Relaxed structures from a DFT study of Cl on O's site in amorphous In-Ga oxide (In:Ga = 1:2)

They can include metastable forms and reference structures, such as a clean host or a free molecule. Learned potentials proposed many of the starting structures, and made any amorphous part.

A periodic cell (ClGa48In24O107, charge +1), relaxed in r2SCAN:
180
Lattice="12.9683 0 0 0 12.9683 0 0 0 12.9683" pbc="T T T"
O 7.034 4.543 0.024
O 6.521 12.523 0.046
O 10.955 10.136 0.138
In 10.39 2.929 0.463
O 10.236 7.118 0.487
O 3.423 11.317 0.525
Ga 4.462 2.521 0.715
In 3.67 5.832 0.719
Ga 4.78 12.546 0.651
O 12.159 4.966 0.791
Ga 1.32 11.69 0.756
O 9.218 11.936 0.948
Ga 8.008 0.375 0.956
O 5.213 9.16 1.013
Ga 0.847 4.196 1.133
O 1.079 9.878 1.081
O 12.452 12.226 1.091
Ga 12.682 1.12 1.191
Ga 7.106 9.504 1.286
O 1.652 0.384 1.451
Ga 11.691 6.609 1.541
Cl 7.172 7.057 1.469
O 6.093 2.21 1.615
Ga 7.168 3.727 1.606
O 9.065 4.132 1.645
Ga 11.066 11.161 1.716
O 10.924 1.514 1.823
O 3.007 7.532 1.847
O 3.309 2.549 2.147
O 0.477 2.677 2.098
O 2.023 5.125 2.183
O 4.838 5.209 2.332
O 4.54 0.023 2.456
Ga 4.272 8.633 2.543
O 8.596 9.336 2.504
O 6.563 10.936 2.464
O 0.026 7.315 2.61
Ga 2.825 0.88 2.735
O 7.986 0.56 2.832
Ga 0.435 9.312 2.802
O 11.604 9.688 2.893
O 10.424 6.375 3.032
Ga 1.766 6.805 3.149
In 8.413 11.413 3.324
O 7.05 4.282 3.364
Ga 9.061 7.806 3.351
O 10.466 11.896 3.389
Ga 5.13 11.502 3.478
In 3.49 4.127 3.587
Ga 6.085 5.951 3.588
In 10.28 1.059 3.708
In 6.123 1.406 3.661
In 9.101 4.646 3.733
O 5.415 7.781 3.737
O 3.968 10.13 3.686
O 1.086 10.99 3.653
Ga 0.256 2.692 3.946
O 1.713 8.519 3.955
O 12.45 1.062 4.21
O 7.98 6.554 4.284
O 2.489 0.486 4.493
O 9.941 2.964 4.481
O 12.399 4.187 4.58
O 2.451 5.736 4.638
O 4.424 2.468 4.674
Ga 11.285 6.615 4.7
Ga 2.276 10.072 4.819
O 5.805 12.555 4.786
In 10.996 10.15 4.888
O 1.829 3.129 4.984
O 5.066 5.287 5.022
O 10.081 8.086 4.976
In 0.62 12.528 5.017
O 8.908 10.577 5.168
O 7.105 2.27 5.268
O 12.939 6.579 5.331
O 9.54 0.444 5.617
Ga 0.887 4.894 5.612
In 5.258 8.623 5.61
Ga 2.998 1.737 5.831
O 10.139 5.532 5.753
In 5.67 3.567 6.011
O 3.291 9.15 6.09
O 12.54 9.223 6.074
Ga 3.604 5.968 6.227
Ga 8.75 6.846 6.151
In 10.943 3.553 6.259
O 1.568 11.167 6.328
O 11.866 11.742 6.283
Ga 8.256 1.496 6.426
O 7.421 8.21 6.426
Ga 7.869 9.994 6.503
O 6.063 10.359 6.486
Ga 0.503 7.709 6.699
Ga 10.866 0.222 6.861
In 5.437 12.289 6.886
O 11.86 1.763 6.978
O 1.874 6.334 7.023
O 4.788 7.159 7.014
O 4.33 1.081 7.141
O 3.79 4.275 7.059
O 1.668 1.093 7.182
O 0.09 4.09 7.208
O 7.651 5.718 7.178
O 9.161 2.826 7.303
Ga 0.031 10.538 7.411
O 7.323 0.272 7.499
Ga 2.949 9.692 7.795
Ga 0.413 2.287 8.009
O 6.122 3.222 7.994
O 9.605 7.677 8.005
O 3.675 11.392 7.988
O 1.239 8.978 8.107
O 8.733 10.486 8.052
O 12.497 6.876 8.158
In 6.542 7.217 8.178
Ga 2.348 12.676 8.324
In 8.009 4.128 8.433
O 9.998 12.891 8.467
Ga 4.574 4.505 8.706
In 1.117 5.282 8.721
O 11.762 9.691 8.748
Ga 10.778 6.514 8.793
Ga 9.966 9.338 8.799
Ga 8.211 12.162 8.75
O 10.085 4.839 8.879
O 0.775 11.704 8.881
In 5.103 1.562 9.088
O 3.968 8.941 9.188
O 6.215 11.676 9.167
O 1.442 3.242 9.359
O 5.791 5.73 9.356
Ga 0.001 8.315 9.53
O 12.53 1.418 9.592
O 3.093 5.41 9.602
O 6.71 8.762 9.626
Ga 5.367 10.086 9.593
O 3.27 0.477 9.795
Ga 10.891 0.615 9.924
O 4.573 3.27 10.094
Ga 10.468 3.826 10.348
O 1.149 6.983 10.308
O 9.809 2.062 10.4
O 7.664 3.796 10.448
In 3.308 7.326 10.436
O 12.311 4.162 10.514
O 11.437 7.127 10.46
O 6.53 1.085 10.562
O 9.517 9.249 10.629
Ga 0.068 11.432 10.606
O 8.34 12.132 10.649
O 11.319 12.089 10.911
Ga 0.167 2.494 10.981
O 0.126 9.579 11.044
Ga 7.985 2.132 11.12
In 2.838 3.776 11.073
Ga 7.79 8.507 11.128
Ga 6.5 12.234 11.105
In 6.085 5.181 11.327
O 7.819 6.714 11.319
O 5.192 10.745 11.341
Ga 2.619 0.526 11.519
In 12.799 5.801 11.726
O 1.776 2.119 11.81
O 1.373 12.112 11.814
O 4.558 6.572 11.93
O 2.832 8.802 11.938
O 10.079 4.402 12.005
In 11.004 8.43 12.049
In 9.551 11.138 11.986
O 1.607 4.859 12.474
Ga 1.095 8.87 12.521
O 7.753 9.697 12.539
O 4.091 0.979 12.639
O 12.182 2.069 12.557
Ga 4.151 9.868 12.629
O 4.258 4 12.684
O 8.511 1.794 12.863
In 8.795 5.724 12.902
O 12.836 7.55 12.882

A periodic cell (ClGa48In24O107, charge +1), relaxed in HSE06:
180
Lattice="12.9683 0 0 0 12.9683 0 0 0 12.9683" pbc="T T T"
O 7.018 4.567 0.039
O 6.502 12.525 0.029
O 10.953 10.136 0.126
In 10.336 2.877 0.454
O 10.246 7.114 0.489
O 3.427 11.32 0.497
Ga 4.766 12.555 0.636
Ga 4.443 2.525 0.732
In 3.688 5.821 0.735
Ga 1.306 11.701 0.745
O 12.178 5 0.774
Ga 7.989 0.349 0.949
O 9.221 11.939 0.917
O 5.228 9.158 1.018
Ga 0.842 4.213 1.135
O 1.079 9.891 1.065
O 12.445 12.237 1.088
Ga 12.671 1.131 1.183
Ga 7.123 9.5 1.286
O 1.642 0.38 1.463
Ga 11.699 6.614 1.545
Cl 7.188 7.055 1.502
O 6.072 2.227 1.64
Ga 7.141 3.743 1.615
O 9.047 4.116 1.647
Ga 11.066 11.165 1.705
O 10.919 1.52 1.832
O 3.038 7.515 1.869
O 0.465 2.688 2.089
O 3.301 2.539 2.168
O 2.029 5.125 2.184
O 4.532 0.008 2.444
O 4.836 5.195 2.352
Ga 4.303 8.618 2.549
O 8.6 9.324 2.516
O 6.579 10.924 2.472
O 0.048 7.33 2.583
Ga 2.824 0.867 2.738
O 7.958 0.531 2.82
Ga 0.451 9.312 2.788
O 11.628 9.717 2.904
O 10.431 6.371 3.039
Ga 1.776 6.804 3.149
In 8.419 11.4 3.326
O 7.058 4.296 3.369
Ga 9.055 7.793 3.366
O 10.449 11.901 3.367
Ga 5.136 11.495 3.465
In 3.481 4.117 3.594
Ga 6.076 5.934 3.617
O 1.124 10.982 3.623
In 10.285 1.054 3.707
In 6.117 1.394 3.666
In 9.1 4.644 3.721
O 3.985 10.116 3.674
O 5.423 7.765 3.761
Ga 0.258 2.68 3.937
O 1.708 8.514 3.963
O 12.448 1.055 4.213
O 7.993 6.542 4.306
O 2.464 0.486 4.492
O 9.926 2.96 4.463
O 12.389 4.161 4.586
O 2.442 5.72 4.644
O 4.406 2.457 4.682
Ga 11.272 6.601 4.716
Ga 2.292 10.063 4.809
O 5.765 12.56 4.78
In 10.997 10.135 4.886
O 1.822 3.121 4.971
O 5.058 5.254 5.038
O 10.083 8.076 4.978
In 0.609 12.494 4.965
O 8.926 10.572 5.164
O 7.079 2.255 5.277
O 12.931 6.566 5.33
O 9.553 0.462 5.614
Ga 0.878 4.88 5.597
In 5.272 8.632 5.614
Ga 2.982 1.722 5.832
O 10.138 5.517 5.76
In 5.632 3.528 6.032
O 3.322 9.182 6.09
O 12.525 9.216 6.074
In 10.933 3.533 6.229
Ga 3.606 5.964 6.23
Ga 8.756 6.838 6.168
O 1.548 11.16 6.289
O 11.866 11.743 6.263
Ga 8.251 1.491 6.421
O 7.433 8.209 6.442
O 6.089 10.371 6.444
Ga 7.887 9.989 6.5
Ga 0.496 7.706 6.694
Ga 10.88 0.228 6.852
In 5.438 12.281 6.882
O 11.861 1.779 6.981
O 1.889 6.371 7.019
O 4.803 7.161 6.993
O 4.351 1.082 7.142
O 3.786 4.29 7.086
O 1.692 1.131 7.217
O 0.118 4.104 7.201
O 7.675 5.731 7.222
O 9.15 2.833 7.286
Ga 0.037 10.539 7.394
O 7.333 0.246 7.483
Ga 2.955 9.7 7.794
Ga 0.414 2.317 8.016
O 6.118 3.235 8.003
O 9.642 7.675 8.001
O 8.75 10.478 8.049
O 3.655 11.411 7.955
O 1.242 8.995 8.091
O 12.513 6.873 8.164
In 6.533 7.206 8.171
Ga 2.345 12.69 8.333
In 8.016 4.118 8.434
O 10.003 12.902 8.454
Ga 4.577 4.508 8.729
In 1.153 5.309 8.698
O 11.772 9.694 8.741
Ga 8.221 12.152 8.739
Ga 10.796 6.509 8.804
Ga 9.982 9.33 8.798
O 10.073 4.851 8.918
O 0.773 11.72 8.866
In 5.085 1.567 9.089
O 3.971 8.945 9.189
O 6.217 11.643 9.157
O 1.405 3.295 9.38
O 5.779 5.746 9.372
Ga 0.011 8.329 9.524
O 12.516 1.453 9.593
O 3.098 5.424 9.618
O 6.719 8.729 9.633
Ga 5.39 10.056 9.608
O 3.271 0.469 9.805
Ga 10.888 0.631 9.911
O 4.529 3.251 10.082
O 1.164 7.001 10.299
O 9.793 2.065 10.397
O 7.635 3.792 10.439
Ga 10.454 3.833 10.378
O 6.531 1.066 10.529
O 11.455 7.147 10.459
In 3.315 7.331 10.451
O 12.279 4.177 10.572
O 9.528 9.242 10.628
Ga 0.071 11.446 10.591
O 8.338 12.108 10.635
O 11.321 12.101 10.89
Ga 0.144 2.517 10.993
O 0.154 9.601 11.022
Ga 7.966 2.133 11.109
In 2.829 3.79 11.082
Ga 7.808 8.507 11.133
Ga 6.503 12.222 11.087
In 6.129 5.247 11.335
O 5.216 10.721 11.345
O 7.835 6.72 11.365
Ga 2.606 0.544 11.519
In 12.835 5.828 11.72
O 1.759 2.131 11.794
O 1.361 12.133 11.81
O 4.554 6.565 11.943
O 2.844 8.798 11.948
O 10.014 4.356 12.032
In 9.567 11.144 11.97
In 11.001 8.423 12.056
O 1.607 4.865 12.476
Ga 1.1 8.892 12.501
O 7.77 9.687 12.544
O 4.07 0.993 12.649
O 12.154 2.061 12.557
Ga 4.164 9.864 12.635
O 4.229 3.995 12.702
O 8.479 1.771 12.852
In 8.803 5.716 12.943
O 12.841 7.576 12.858

A periodic cell (ClGa48In24O107, charge -1), relaxed in r2SCAN:
180
Lattice="12.9683 0 0 0 12.9683 0 0 0 12.9683" pbc="T T T"
O 8.368 1.934 0
In 8.797 5.804 0.038
O 6.51 12.466 0.046
O 6.957 4.803 0.178
O 10.865 10.101 0.208
O 3.372 11.477 0.26
In 10.348 2.925 0.496
O 10.271 7.158 0.545
Ga 4.404 2.576 0.733
In 3.604 5.828 0.665
O 9.371 12.16 0.706
Ga 4.774 12.602 0.669
O 12.154 4.99 0.792
Ga 1.272 11.703 0.756
O 4.989 9.272 0.863
Ga 6.771 9.719 0.888
Ga 8 0.346 0.982
O 1.105 9.888 1.064
O 12.416 12.226 1.133
Ga 12.62 1.111 1.212
Ga 0.811 4.189 1.159
O 1.656 0.352 1.496
Ga 7.214 3.651 1.54
Cl 7.258 7.482 1.486
O 6.004 2.264 1.608
Ga 11.698 6.606 1.606
O 9.068 4.182 1.658
Ga 10.959 11.229 1.71
O 2.924 7.51 1.773
O 10.896 1.54 1.876
O 0.425 2.653 2.079
O 3.265 2.486 2.173
O 1.937 5.095 2.266
O 4.708 5.178 2.299
O 6.825 10.918 2.267
Ga 4.185 8.629 2.471
O 4.623 12.895 2.477
O 0.041 7.361 2.632
Ga 2.903 0.762 2.755
O 7.929 0.782 2.765
Ga 0.484 9.332 2.812
O 11.684 9.805 2.996
O 10.481 6.329 3.107
Ga 1.764 6.792 3.174
O 7.004 4.345 3.266
O 10.096 11.773 3.273
Ga 5.958 5.9 3.526
Ga 9.153 7.835 3.495
O 4.011 10.179 3.505
In 8.486 10.386 3.526
In 9.967 0.926 3.609
In 6.069 1.37 3.637
In 3.429 4.068 3.594
O 1.203 10.99 3.586
Ga 5.506 11.267 3.634
O 5.264 7.67 3.656
In 9.026 4.651 3.762
Ga 0.147 2.571 3.913
O 1.807 8.52 3.949
O 12.345 0.948 4.175
O 8.042 6.531 4.349
O 9.831 2.906 4.413
O 2.468 0.45 4.506
O 12.316 4.092 4.571
O 4.367 2.441 4.71
O 2.423 5.678 4.699
Ga 11.325 6.435 4.794
Ga 2.419 10.118 4.751
O 6.664 10.17 4.767
O 5.609 12.627 4.848
O 1.751 3.043 4.92
In 0.608 12.47 4.945
O 5.027 5.205 4.995
In 11.111 9.995 5.027
O 7.073 2.284 5.237
O 10.232 7.936 5.187
O 0.041 6.47 5.37
Ga 0.87 4.735 5.523
In 5.431 8.642 5.528
O 9.196 10.553 5.531
O 9.568 0.482 5.627
Ga 2.983 1.668 5.846
O 10.152 5.415 5.845
In 5.622 3.518 6.042
O 3.487 9.299 6.026
O 12.729 9.191 6.071
In 10.838 3.421 6.182
Ga 3.632 5.983 6.219
Ga 8.814 6.849 6.225
O 1.628 11.189 6.274
O 11.936 11.719 6.293
Ga 8.225 1.488 6.388
O 7.489 8.213 6.484
Ga 7.769 10.045 6.552
Ga 0.597 7.669 6.695
Ga 10.907 0.197 6.82
O 4.877 7.164 6.887
In 5.412 12.234 6.892
O 11.884 1.776 6.972
O 3.778 4.306 7.099
O 2.054 6.564 7.147
O 1.688 1.126 7.236
O 4.324 1.054 7.187
O 0.253 4.099 7.196
O 7.687 5.724 7.232
O 9.112 2.795 7.325
O 5.984 10.231 7.281
O 7.332 0.234 7.415
Ga 0.153 10.544 7.408
Ga 3.047 9.659 7.762
Ga 0.429 2.322 8.027
O 6.126 3.213 8.021
O 3.652 11.399 8.048
O 9.653 7.665 8.054
O 12.547 6.872 8.158
In 6.529 7.237 8.156
O 1.31 9.049 8.152
O 8.674 10.492 8.172
Ga 2.362 12.698 8.368
O 10.013 12.931 8.428
In 8.011 4.13 8.468
Ga 4.607 4.466 8.739
In 1.228 5.322 8.672
O 11.8 9.686 8.693
Ga 8.216 12.215 8.738
Ga 10.826 6.497 8.815
Ga 9.993 9.369 8.756
O 10.092 4.836 8.931
O 0.768 11.75 8.871
In 5.117 1.473 9.133
O 4.076 8.902 9.123
O 6.199 11.925 9.233
Ga 5.517 10.154 9.288
O 1.4 3.283 9.422
O 5.782 5.752 9.369
Ga 0.037 8.329 9.51
O 12.498 1.465 9.591
O 3.13 5.395 9.65
O 6.776 8.759 9.591
O 3.241 0.466 9.867
Ga 10.858 0.662 9.898
O 4.516 3.19 10.06
O 1.185 6.998 10.3
Ga 10.447 3.858 10.425
In 3.364 7.355 10.375
O 9.776 2.087 10.451
O 7.628 3.853 10.5
O 11.476 7.112 10.48
O 12.278 4.155 10.624
O 9.606 9.263 10.616
Ga 0.057 11.444 10.571
O 8.37 12.231 10.626
O 6.512 1.155 10.672
O 11.322 12.114 10.851
Ga 0.138 2.488 11.018
Ga 7.863 8.54 11.039
O 0.062 9.594 11.049
In 2.826 3.741 11.072
Ga 6.516 12.255 11.104
Ga 7.955 2.188 11.182
O 5.265 10.689 11.187
In 6.139 5.306 11.36
O 7.88 6.766 11.358
Ga 2.605 0.504 11.599
In 12.859 5.828 11.724
O 2.766 8.867 11.795
O 1.265 12.157 11.822
O 1.742 2.111 11.855
O 4.559 6.639 11.934
In 9.629 11.188 11.887
O 9.983 4.41 12.063
In 11.038 8.435 12.061
O 7.778 9.808 12.385
Ga 4.051 10.004 12.381
O 1.639 4.872 12.529
Ga 1.09 8.886 12.501
O 12.12 2.033 12.567
O 4.25 4.025 12.649
O 4.091 1.041 12.654
O 12.865 7.56 12.892

A periodic cell (ClGa48In24O107, charge -1), relaxed in HSE06:
180
Lattice="12.9683 0 0 0 12.9683 0 0 0 12.9683" pbc="T T T"
O 6.495 12.477 0.028
In 8.804 5.805 0.059
O 6.946 4.834 0.175
O 10.847 10.104 0.208
O 3.384 11.473 0.244
In 10.281 2.877 0.48
O 10.278 7.157 0.548
In 3.573 5.811 0.648
Ga 1.254 11.715 0.747
O 9.381 12.198 0.655
Ga 4.766 12.607 0.662
Ga 4.377 2.58 0.754
O 12.162 5.03 0.772
O 5.001 9.258 0.859
Ga 6.784 9.69 0.891
Ga 7.983 0.335 0.962
O 1.097 9.904 1.049
O 12.402 12.244 1.129
Ga 12.592 1.124 1.206
Ga 0.784 4.202 1.169
O 1.649 0.343 1.505
Ga 7.173 3.686 1.541
Cl 7.286 7.489 1.53
O 5.978 2.299 1.638
Ga 11.704 6.616 1.611
O 9.039 4.165 1.653
Ga 10.945 11.25 1.698
O 2.938 7.479 1.787
O 10.877 1.555 1.889
O 0.399 2.656 2.073
O 3.242 2.464 2.189
O 1.878 5.088 2.309
O 4.63 5.124 2.29
O 6.846 10.894 2.264
Ga 4.193 8.612 2.46
O 4.622 12.892 2.471
O 0.049 7.401 2.605
O 7.9 0.788 2.738
Ga 2.897 0.738 2.76
Ga 0.491 9.347 2.805
O 11.708 9.873 3.035
O 10.519 6.315 3.127
O 6.995 4.431 3.239
Ga 1.751 6.793 3.184
O 10.029 11.791 3.219
Ga 5.841 5.862 3.502
Ga 9.203 7.824 3.549
O 4.038 10.153 3.498
In 8.507 10.354 3.524
In 9.92 0.929 3.59
In 6.05 1.341 3.636
In 3.367 4.031 3.606
O 1.249 10.985 3.562
Ga 5.534 11.234 3.631
In 9.013 4.673 3.735
O 5.259 7.642 3.655
Ga 0.132 2.555 3.909
O 1.809 8.521 3.947
O 12.342 0.934 4.18
O 9.785 2.928 4.389
O 8.15 6.519 4.418
O 2.449 0.437 4.507
O 12.301 4.064 4.596
O 4.338 2.415 4.721
O 2.419 5.663 4.715
Ga 2.437 10.107 4.747
Ga 11.338 6.398 4.828
O 6.685 10.14 4.755
O 5.609 12.595 4.841
O 1.735 3.026 4.899
In 0.596 12.434 4.899
O 4.995 5.155 4.996
In 11.125 9.964 5.059
O 7.036 2.266 5.232
O 10.292 7.928 5.212
O 0.066 6.461 5.359
Ga 0.868 4.715 5.514
In 5.451 8.635 5.521
O 9.214 10.545 5.521
O 9.585 0.52 5.616
Ga 2.966 1.638 5.848
O 10.214 5.414 5.934
O 3.519 9.315 6.024
In 5.577 3.475 6.056
O 12.748 9.186 6.084
In 10.795 3.394 6.153
Ga 3.633 5.976 6.221
O 1.622 11.183 6.244
Ga 8.852 6.838 6.263
O 11.943 11.722 6.286
Ga 8.206 1.479 6.376
O 7.513 8.205 6.495
Ga 7.791 10.03 6.55
Ga 0.605 7.66 6.695
Ga 10.924 0.211 6.805
O 4.908 7.149 6.849
In 5.42 12.223 6.892
O 11.883 1.806 6.976
O 3.778 4.321 7.126
O 4.347 1.046 7.188
O 0.34 4.108 7.202
O 2.087 6.61 7.159
O 1.712 1.154 7.271
O 9.083 2.793 7.308
O 7.721 5.74 7.285
O 6.005 10.228 7.268
O 7.344 0.201 7.39
Ga 0.175 10.548 7.404
Ga 3.063 9.66 7.758
Ga 0.436 2.349 8.036
O 6.12 3.229 8.021
O 3.646 11.408 8.026
In 6.529 7.232 8.144
O 9.694 7.664 8.059
O 12.573 6.866 8.164
O 1.326 9.071 8.159
O 8.705 10.485 8.162
Ga 2.368 12.702 8.38
O 10.018 12.947 8.409
In 8.017 4.121 8.468
In 1.272 5.344 8.659
O 11.816 9.686 8.689
Ga 8.227 12.201 8.723
Ga 4.614 4.475 8.758
Ga 10.852 6.486 8.819
Ga 10.015 9.362 8.762
O 0.772 11.765 8.865
O 10.09 4.842 8.966
In 5.094 1.481 9.133
O 4.093 8.897 9.116
O 6.216 11.896 9.22
Ga 5.545 10.133 9.282
O 5.766 5.779 9.38
O 1.366 3.324 9.459
Ga 0.051 8.34 9.507
O 12.483 1.498 9.591
O 6.795 8.74 9.583
O 3.136 5.406 9.671
O 3.243 0.458 9.879
Ga 10.852 0.678 9.882
O 4.477 3.179 10.045
O 1.202 7.014 10.3
O 9.762 2.094 10.443
In 3.373 7.364 10.38
O 7.596 3.857 10.484
Ga 10.441 3.865 10.452
O 11.496 7.132 10.477
O 6.513 1.138 10.63
O 9.62 9.264 10.621
Ga 0.059 11.458 10.561
O 8.373 12.213 10.609
O 12.255 4.173 10.686
O 11.324 12.126 10.827
Ga 0.118 2.506 11.029
Ga 7.877 8.553 11.038
O 0.079 9.617 11.037
In 2.815 3.746 11.078
Ga 6.523 12.243 11.086
Ga 7.933 2.194 11.16
O 5.282 10.675 11.177
In 6.17 5.37 11.358
O 7.889 6.787 11.395
Ga 2.595 0.52 11.604
In 12.889 5.855 11.722
O 1.723 2.12 11.849
O 2.78 8.869 11.801
O 1.26 12.171 11.82
O 4.547 6.63 11.941
In 9.643 11.197 11.87
O 9.926 4.376 12.083
In 11.041 8.435 12.07
O 7.78 9.806 12.385
Ga 4.069 10.004 12.378
Ga 1.096 8.91 12.483
O 12.085 2.032 12.568
O 1.646 4.888 12.553
O 4.072 1.05 12.669
O 4.219 4.011 12.656
O 8.332 1.922 12.942
O 12.871 7.587 12.87

A periodic cell (Ga48In24O108), relaxed in r2SCAN:
180
Lattice="12.9683 0 0 0 12.9683 0 0 0 12.9683" pbc="T T T"
O 6.544 12.547 0.012
In 8.818 5.778 0.054
O 10.985 10.151 0.137
O 6.877 5.083 0.375
In 10.342 2.905 0.496
O 3.537 11.243 0.49
O 10.211 7.196 0.583
Ga 4.434 2.481 0.708
In 3.641 5.805 0.69
O 12.173 4.985 0.77
Ga 1.277 11.666 0.822
Ga 4.852 12.484 0.758
O 5.334 8.996 0.924
O 9.29 11.994 0.867
Ga 7.996 0.331 1.01
O 1.077 9.857 1.1
Ga 12.647 1.107 1.223
Ga 0.836 4.186 1.155
Ga 7.085 9.67 1.205
O 12.425 12.222 1.177
O 1.671 0.347 1.484
O 6.09 2.207 1.557
Ga 7.083 3.763 1.606
O 8.992 4.143 1.647
Ga 11.712 6.607 1.555
Ga 10.975 11.178 1.723
O 2.964 7.522 1.806
O 10.9 1.529 1.87
O 0.445 2.661 2.102
O 3.292 2.52 2.15
O 1.989 5.109 2.227
O 6.562 11.146 2.227
O 4.786 5.165 2.306
Ga 4.283 8.612 2.448
O 4.589 0.005 2.528
O 8.435 9.207 2.456
O 0.026 7.305 2.647
Ga 2.884 0.818 2.756
Ga 0.408 9.292 2.82
O 7.959 0.503 2.896
O 11.569 9.674 2.913
O 10.452 6.319 3.028
Ga 1.783 6.809 3.164
Ga 9.078 7.756 3.324
O 6.928 4.113 3.41
O 10.315 11.833 3.382
O 3.911 10.151 3.466
In 8.27 11.226 3.546
In 3.446 4.09 3.596
Ga 6.008 5.879 3.554
O 5.326 7.674 3.641
O 1.081 10.973 3.591
In 10.143 0.999 3.695
In 6.078 1.397 3.66
In 8.973 4.613 3.747
Ga 5.317 11.328 3.659
O 7.849 6.475 3.786
Ga 0.188 2.631 3.946
O 1.673 8.498 4.024
O 12.361 1.018 4.219
O 2.424 0.489 4.503
O 9.856 2.945 4.461
O 12.32 4.14 4.584
O 4.354 2.454 4.7
O 2.408 5.706 4.675
Ga 11.285 6.521 4.684
Ga 2.348 10.094 4.729
O 6.58 10.25 4.731
In 11.024 10.127 4.923
O 5.555 12.664 4.889
O 1.762 3.098 4.962
O 5.025 5.227 5.012
O 10.039 8.003 4.967
In 0.589 12.488 4.962
O 7.053 2.232 5.301
O 12.91 6.514 5.399
O 9.08 10.623 5.382
In 5.404 8.674 5.492
Ga 0.853 4.816 5.555
O 9.556 0.503 5.663
O 10.077 5.517 5.747
Ga 2.976 1.686 5.857
In 5.61 3.51 6.041
O 3.471 9.329 5.999
O 12.511 9.202 6.109
In 10.851 3.52 6.229
Ga 3.623 5.999 6.213
O 1.559 11.14 6.254
O 11.899 11.768 6.3
Ga 8.952 6.97 6.402
O 7.515 8.206 6.401
Ga 8.233 1.52 6.46
Ga 7.725 10.057 6.469
Ga 0.534 7.721 6.683
Ga 10.898 0.246 6.868
O 4.853 7.204 6.88
In 5.401 12.24 6.926
O 11.855 1.828 7.009
O 3.786 4.333 7.11
O 1.989 6.535 7.076
O 1.67 1.139 7.242
O 4.333 1.102 7.188
O 0.19 4.138 7.214
O 9.104 2.876 7.348
O 7.755 5.796 7.257
O 5.979 10.205 7.282
Ga 0.082 10.56 7.403
O 7.335 0.243 7.464
Ga 3.029 9.7 7.733
Ga 0.422 2.352 8.038
O 6.142 3.244 8.023
O 9.762 7.707 8.018
O 3.616 11.444 8.001
In 6.504 7.261 8.127
O 1.286 9.048 8.087
O 8.698 10.496 8.081
O 12.564 6.901 8.2
Ga 2.336 12.726 8.398
In 7.977 4.192 8.527
O 10.019 12.926 8.472
Ga 4.631 4.499 8.742
In 1.25 5.346 8.67
Ga 8.219 12.186 8.748
Ga 10.002 9.424 8.777
O 11.807 9.729 8.762
Ga 10.868 6.511 8.872
O 0.764 11.752 8.894
O 10.079 4.877 8.965
In 5.119 1.502 9.127
O 4.041 8.938 9.122
O 6.182 11.887 9.242
Ga 5.522 10.122 9.319
O 1.421 3.318 9.416
O 5.879 5.727 9.368
Ga 0.078 8.367 9.52
O 12.527 1.473 9.611
O 3.163 5.439 9.637
O 6.789 8.736 9.604
O 3.246 0.486 9.876
Ga 10.893 0.655 9.93
O 4.541 3.22 10.064
O 1.208 7.027 10.319
O 9.795 2.092 10.439
Ga 10.467 3.857 10.431
In 3.372 7.387 10.405
O 11.48 7.111 10.527
O 6.542 1.137 10.624
O 7.626 3.848 10.592
O 12.29 4.161 10.634
O 9.578 9.259 10.611
Ga 0.088 11.444 10.619
O 8.366 12.166 10.639
O 11.349 12.127 10.91
Ga 0.163 2.5 11.036
In 2.857 3.763 11.074
Ga 7.832 8.556 11.103
O 0.162 9.59 11.054
Ga 6.507 12.24 11.109
Ga 7.983 2.139 11.177
O 5.333 10.623 11.234
In 6.15 5.293 11.404
O 7.863 6.782 11.445
Ga 2.62 0.504 11.613
In 12.898 5.838 11.721
O 1.777 2.123 11.857
O 4.556 6.59 11.934
O 2.871 8.814 11.929
In 9.61 11.176 11.942
O 1.353 12.104 11.879
O 9.988 4.396 12.076
In 11.021 8.44 12.071
O 1.67 4.872 12.522
Ga 1.145 8.875 12.527
O 7.851 9.719 12.526
Ga 4.274 9.845 12.532
O 12.148 2.038 12.585
O 4.091 0.909 12.71
O 4.313 3.973 12.666
O 8.471 1.819 12.936
O 12.855 7.566 12.908
